Relaxed point defects in BaNiGe (Pnma)

Each is one defect in a periodic cell, named by the atoms that it adds and removes. Nearby atoms may have rearranged, and its site needn't be the most stable one. Unless it was free, the lattice is the bulk crystal's, which may come from another functional.

One interstitial I atom (Ba24Ge24INi24, net moment 0.9 μB), relaxed in r2SCAN with the lattice free:
73
Lattice="12.2481 -0.1877 0.0512 -0.1986 12.5508 -0.1808 -6.0719 -0.0789 12.0979" pbc="T T T"
Ni 3.595 5.273 0.407
Ni 9.767 9.165 0.407
Ni 3.492 9.496 0.378
Ni 9.658 0.805 0.52
Ni 3.44 1.104 0.473
Ni 9.727 4.974 0.452
Ge 3.763 7.365 1.332
Ge 9.769 11.28 1.304
Ge 3.308 11.62 1.318
Ge 9.867 2.899 1.429
Ge 3.758 3.183 1.378
Ge 10.034 7.063 1.362
Ba 0.618 9.383 1.649
Ba 0.707 5.22 1.724
Ba 6.75 0.714 1.803
Ba 0.586 1.1 1.801
Ba 6.832 4.84 1.786
Ba 7.176 8.681 2.134
Ba 3.688 9.441 4.128
Ba 9.801 0.831 4.237
Ba 3.714 1.102 4.234
Ba 9.907 5.009 4.24
Ba 3.79 5.258 4.208
Ba -2.281 9.426 4.208
Ge 0.778 3.205 4.543
Ge 6.736 11.159 4.484
Ge 0.656 11.548 4.451
Ge 6.844 2.806 4.625
Ge 0.775 7.369 4.559
Ge 6.956 6.932 4.762
Ni 0.533 1.109 5.461
Ni 0.574 5.291 5.504
Ni 6.607 9.083 5.535
Ni 0.506 9.476 5.458
Ni 6.614 0.705 5.557
Ni 6.67 4.855 5.634
Ni -0.778 11.56 6.308
Ni -0.642 3.237 6.39
Ni 5.324 11.167 6.384
Ni 5.454 2.801 6.52
Ni -0.586 7.387 6.466
Ni 5.495 6.983 6.563
Ge -0.928 1.16 7.262
Ge -0.816 5.286 7.399
Ge 5.173 9.094 7.392
Ge -0.907 9.484 7.358
Ge 5.253 0.723 7.464
Ge 5.25 4.887 7.48
Ba 8.111 11.217 7.635
Ba 2.142 11.202 7.715
Ba 2.238 2.834 7.815
Ba -3.879 3.083 7.784
Ba 2.314 6.99 7.789
Ba -3.773 7.261 7.786
Ba -1.347 11.961 9.708
Ba -0.804 3.251 10.237
Ba 5.441 6.992 10.223
Ba -0.722 7.378 10.221
Ba 5.212 11.26 10.194
Ba 5.321 2.872 10.299
Ge 2.522 9.022 10.524
Ge -3.939 9.363 10.538
Ge 2.27 4.909 10.645
Ge -3.839 5.193 10.594
Ge 2.264 0.726 10.691
Ge -4.006 1.029 10.661
Ni -3.937 11.478 11.435
Ni -3.63 7.287 11.504
Ni 2.337 11.147 11.464
Ni 2.433 2.819 11.617
Ni -3.699 3.117 11.572
Ni 2.588 6.988 11.551
I -0.121 10.282 11.97
